Relaxed surfaces of Be30Si3La2 (P-6)

Miller indices refer to the conventional cell with roughly a = 3.9 Å, c = 26.9 Å. A slab's termination, or an adsorbate's site, needn't be the most stable one. Unless it was free, the lattice is the bulk crystal's, which may come from another functional.

A (0001) slab with Be26Si beyond the crystal's formula (Be116La6Si10), relaxed in r2SCAN:
132
Lattice="3.9436 0 0 0 6.8305 0 0 0 64.9113" pbc="T T F"
La 0.943 0.031 9.396
Si 2.804 2.261 9.698
Si 2.804 4.63 9.697
Be 0.834 3.446 9.855
Be 1.339 2.252 11.732
Be 3.384 3.446 11.747
Be 1.339 4.64 11.732
Be 3.224 1.122 11.776
Be 3.224 5.77 11.776
Be 1.201 0.031 12.06
Be 0.001 2.287 13.61
Be 1.978 3.446 13.581
Be 0.001 4.605 13.61
Be 3.875 0.031 13.718
Be 1.942 1.18 13.673
Be 1.942 5.712 13.673
Be 3.258 1.172 15.448
Be 1.291 2.308 15.427
Be 3.269 3.446 15.4
Be 1.291 4.584 15.427
Be 3.259 5.719 15.448
Be 1.286 0.031 15.482
Be 1.944 1.168 17.235
Be 3.924 2.307 17.219
Be 1.954 3.446 17.218
Be 3.924 4.584 17.218
Be 1.944 5.723 17.236
Be 3.916 0.03 17.251
Be 1.29 0.031 19.032
Be 3.26 1.169 19.02
Be 1.289 2.305 19.014
Be 3.263 3.446 19.007
Be 1.289 4.586 19.014
Be 3.261 5.722 19.02
Be 3.919 0.031 20.823
Be 1.948 1.168 20.801
Be 3.922 2.306 20.798
Be 1.949 3.446 20.813
Be 3.921 4.585 20.795
Be 1.948 5.723 20.804
Be 1.288 0.031 22.599
Be 3.261 1.167 22.595
Be 1.291 2.307 22.592
Be 3.262 3.446 22.591
Be 1.29 4.584 22.593
Be 3.263 5.723 22.595
Be 3.92 0.03 24.435
Be 1.949 1.169 24.357
Be 3.921 2.306 24.362
Be 1.947 3.445 24.433
Be 3.921 4.586 24.354
Be 1.95 5.722 24.365
Be 1.311 0.038 26.17
Be 3.245 1.183 26.17
Be 1.287 2.285 26.17
Be 3.285 3.454 26.167
Be 1.273 4.599 26.169
Be 3.259 5.7 26.17
Be 1.949 1.169 27.981
Be 3.92 4.584 27.979
Si 3.92 2.307 28.102
Si 1.949 5.723 28.104
La 3.921 0.03 30.236
La 1.948 3.446 30.237
Si 1.948 1.169 32.456
Be 3.921 2.307 32.456
Si 3.92 4.584 32.456
Be 1.948 5.723 32.456
La 3.921 0.03 34.675
La 1.948 3.446 34.674
Si 3.92 2.307 36.809
Si 1.949 5.723 36.808
Be 1.949 1.169 36.93
Be 3.92 4.584 36.933
Be 1.311 0.038 38.741
Be 3.245 1.183 38.741
Be 1.287 2.285 38.742
Be 3.285 3.454 38.744
Be 1.273 4.599 38.742
Be 3.259 5.7 38.741
Be 3.92 0.03 40.476
Be 3.921 2.306 40.549
Be 1.947 3.445 40.479
Be 1.95 5.722 40.546
Be 1.949 1.169 40.555
Be 3.921 4.586 40.558
Be 1.288 0.031 42.312
Be 3.261 1.167 42.316
Be 1.291 2.307 42.319
Be 3.262 3.446 42.32
Be 1.29 4.584 42.319
Be 3.263 5.723 42.316
Be 3.919 0.031 44.089
Be 1.948 1.168 44.11
Be 3.922 2.306 44.113
Be 1.949 3.446 44.099
Be 3.921 4.585 44.116
Be 1.948 5.723 44.107
Be 1.29 0.031 45.879
Be 3.26 1.169 45.891
Be 1.289 2.305 45.897
Be 3.263 3.446 45.905
Be 1.289 4.586 45.897
Be 3.261 5.722 45.891
Be 3.916 0.03 47.66
Be 1.944 1.168 47.677
Be 3.924 2.307 47.693
Be 1.954 3.446 47.693
Be 3.924 4.584 47.694
Be 1.944 5.723 47.676
Be 1.286 0.031 49.429
Be 3.258 1.172 49.463
Be 1.291 2.308 49.485
Be 3.269 3.446 49.511
Be 1.291 4.584 49.485
Be 3.259 5.719 49.463
Be 3.875 0.031 51.194
Be 1.942 1.18 51.239
Be 1.942 5.712 51.238
Be 0.001 2.287 51.301
Be 1.978 3.446 51.33
Be 0.001 4.605 51.302
Be 1.201 0.031 52.851
Be 3.224 1.122 53.135
Be 3.224 5.77 53.135
Be 1.339 2.252 53.179
Be 3.384 3.446 53.164
Be 1.339 4.64 53.179
Be 0.834 3.446 55.056
Si 2.804 2.261 55.214
Si 2.804 4.63 55.214
La 0.943 0.031 55.515

A (0001) slab with Si4 beyond the crystal's formula (Be60La4Si10), relaxed in r2SCAN:
74
Lattice="3.9436 0 0 0 6.8305 0 0 0 42.4955" pbc="T T F"
Si 3.942 4.483 7.707
Si 1.971 5.732 7.671
Be 0 2.246 7.778
Si 1.972 1.211 7.921
La 1.974 3.438 10.023
La 3.941 6.806 10.02
Si 3.941 2.279 12.149
Si 1.974 5.69 12.184
Be 1.969 1.143 12.281
Be 0.002 4.549 12.283
Be 1.337 0.01 14.102
Be 3.27 1.153 14.091
Be 1.311 2.258 14.096
Be 3.303 3.422 14.097
Be 1.296 4.564 14.108
Be 3.286 5.669 14.101
Be 3.942 0 15.838
Be 1.971 3.414 15.841
Be 1.972 1.139 15.911
Be 0.002 2.276 15.898
Be 0.001 4.555 15.91
Be 1.973 5.691 15.906
Be 1.314 0.001 17.673
Be 3.286 1.137 17.672
Be 1.315 2.277 17.673
Be 3.284 3.416 17.673
Be 1.314 4.552 17.675
Be 3.288 5.692 17.674
Be 0.001 0 19.454
Be 1.973 1.139 19.465
Be 0.001 2.277 19.463
Be 1.972 3.415 19.455
Be 0.001 4.554 19.465
Be 1.973 5.692 19.464
Be 1.316 0 21.248
Be 3.284 1.139 21.248
Be 1.313 2.274 21.248
Be 3.287 3.416 21.248
Be 1.313 4.555 21.248
Be 3.286 5.69 21.248
Be 0.001 0 23.041
Be 1.973 1.139 23.03
Be 0.001 2.277 23.033
Be 1.972 3.415 23.04
Be 0.001 4.554 23.031
Be 1.973 5.692 23.031
Be 1.314 0.001 24.822
Be 3.286 1.137 24.824
Be 1.315 2.277 24.822
Be 3.284 3.416 24.823
Be 1.314 4.552 24.82
Be 3.288 5.692 24.822
Be 1.972 1.139 26.585
Be 0.002 2.276 26.597
Be 0.001 4.555 26.586
Be 1.973 5.691 26.589
Be 3.942 0 26.657
Be 1.971 3.414 26.655
Be 1.337 0.01 28.393
Be 3.27 1.153 28.404
Be 1.311 2.258 28.399
Be 3.303 3.422 28.398
Be 1.296 4.564 28.388
Be 3.286 5.669 28.394
Be 1.969 1.143 30.214
Be 0.002 4.549 30.213
Si 3.941 2.279 30.347
Si 1.974 5.69 30.311
La 1.974 3.438 32.473
La 3.941 6.806 32.475
Si 1.972 1.211 34.575
Be 0 2.246 34.717
Si 3.942 4.483 34.789
Si 1.971 5.732 34.824

A (0001) slab with Be4La4Si8 beyond the crystal's formula (Be64La8Si14), relaxed in r2SCAN:
86
Lattice="3.9436 0 0 0 6.8305 0 0 0 51.4382" pbc="T T F"
Si 3.943 4.503 7.666
Si 1.971 5.752 7.745
Be 1.972 1.167 7.805
Si 0 2.207 7.959
La 1.971 3.443 10.063
La 0 6.798 10.051
Si 1.972 1.14 12.281
Be 0 2.274 12.289
Si 0 4.553 12.322
Be 1.971 5.697 12.278
La 1.971 3.417 14.519
La 0 6.83 14.506
Si 0 2.277 16.644
Si 1.972 5.694 16.642
Be 1.972 1.139 16.763
Be 0 4.555 16.764
Be 1.335 0.01 18.571
Be 3.268 1.155 18.572
Be 1.311 2.257 18.572
Be 3.307 3.425 18.574
Be 1.296 4.569 18.572
Be 3.282 5.67 18.572
Be 3.943 0.001 20.309
Be 1.971 3.417 20.31
Be 1.972 1.141 20.383
Be 0.001 2.278 20.375
Be 0.001 4.557 20.383
Be 1.973 5.693 20.375
Be 1.313 0.003 22.144
Be 3.285 1.14 22.145
Be 1.315 2.279 22.145
Be 3.285 3.418 22.145
Be 1.313 4.555 22.145
Be 3.287 5.694 22.145
Be 0.001 0.002 23.926
Be 1.973 1.141 23.937
Be 0.001 2.279 23.935
Be 1.972 3.418 23.926
Be 0.001 4.556 23.937
Be 1.973 5.694 23.935
Be 1.316 0.003 25.719
Be 3.284 1.142 25.719
Be 1.313 2.277 25.719
Be 3.288 3.418 25.719
Be 1.312 4.557 25.719
Be 3.285 5.692 25.719
Be 0.001 0.002 27.513
Be 1.973 1.141 27.501
Be 0.001 2.279 27.503
Be 1.972 3.418 27.512
Be 0.001 4.556 27.501
Be 1.973 5.694 27.503
Be 1.313 0.003 29.294
Be 3.285 1.14 29.293
Be 1.315 2.279 29.293
Be 3.285 3.418 29.293
Be 1.313 4.555 29.293
Be 3.287 5.694 29.293
Be 3.943 0.001 31.129
Be 1.972 1.141 31.055
Be 0.001 2.278 31.063
Be 1.971 3.417 31.128
Be 0.001 4.557 31.055
Be 1.973 5.693 31.064
Be 1.335 0.01 32.868
Be 3.268 1.155 32.867
Be 1.311 2.257 32.867
Be 3.307 3.425 32.865
Be 1.296 4.569 32.866
Be 3.282 5.67 32.867
Be 1.972 1.139 34.675
Be 0 4.555 34.674
Si 0 2.277 34.794
Si 1.972 5.694 34.796
La 1.971 3.417 36.919
La 0 6.83 36.933
Be 0 2.274 39.149
Si 0 4.553 39.116
Si 1.972 1.14 39.157
Be 1.971 5.697 39.16
La 1.971 3.443 41.375
La 0 6.798 41.387
Si 0 2.207 43.479
Be 1.972 1.167 43.633
Si 1.971 5.752 43.694
Si 3.943 4.503 43.772

A (0001) slab with BeLa2Si beyond the crystal's formula (Be31La4Si4), relaxed in r2SCAN:
39
Lattice="3.9436 0 0 -1.9718 3.4153 0 0 0 46.9352" pbc="T T F"
La 0 0 7.946
Be 0 2.277 9.963
Si 1.972 1.138 10.053
La 0 0 12.27
Si 0 2.277 14.402
Be 1.972 1.138 14.52
Be 1.336 0.008 16.331
Be 3.268 1.153 16.331
Be 1.311 2.254 16.331
Be 0 0 18.066
Be 1.972 1.138 18.141
Be 0 2.277 18.134
Be 1.315 0.001 19.9
Be 3.285 1.138 19.9
Be 1.315 2.276 19.9
Be 0 0 21.676
Be 1.972 1.138 21.687
Be 0 2.277 21.686
Be 1.317 0.001 23.468
Be 3.284 1.14 23.468
Be 1.314 2.274 23.468
Be 1.972 1.138 25.248
Be 0 2.277 25.249
Be 0 0 25.259
Be 1.315 0.001 27.035
Be 3.285 1.138 27.035
Be 1.315 2.276 27.035
Be 1.972 1.138 28.794
Be 0 2.277 28.802
Be 0 0 28.869
Be 1.336 0.008 30.604
Be 3.268 1.153 30.604
Be 1.311 2.254 30.604
Be 1.972 1.138 32.415
Si 0 2.277 32.534
La 0 0 34.665
Si 1.972 1.138 36.882
Be 0 2.277 36.972
La 0 0 38.99
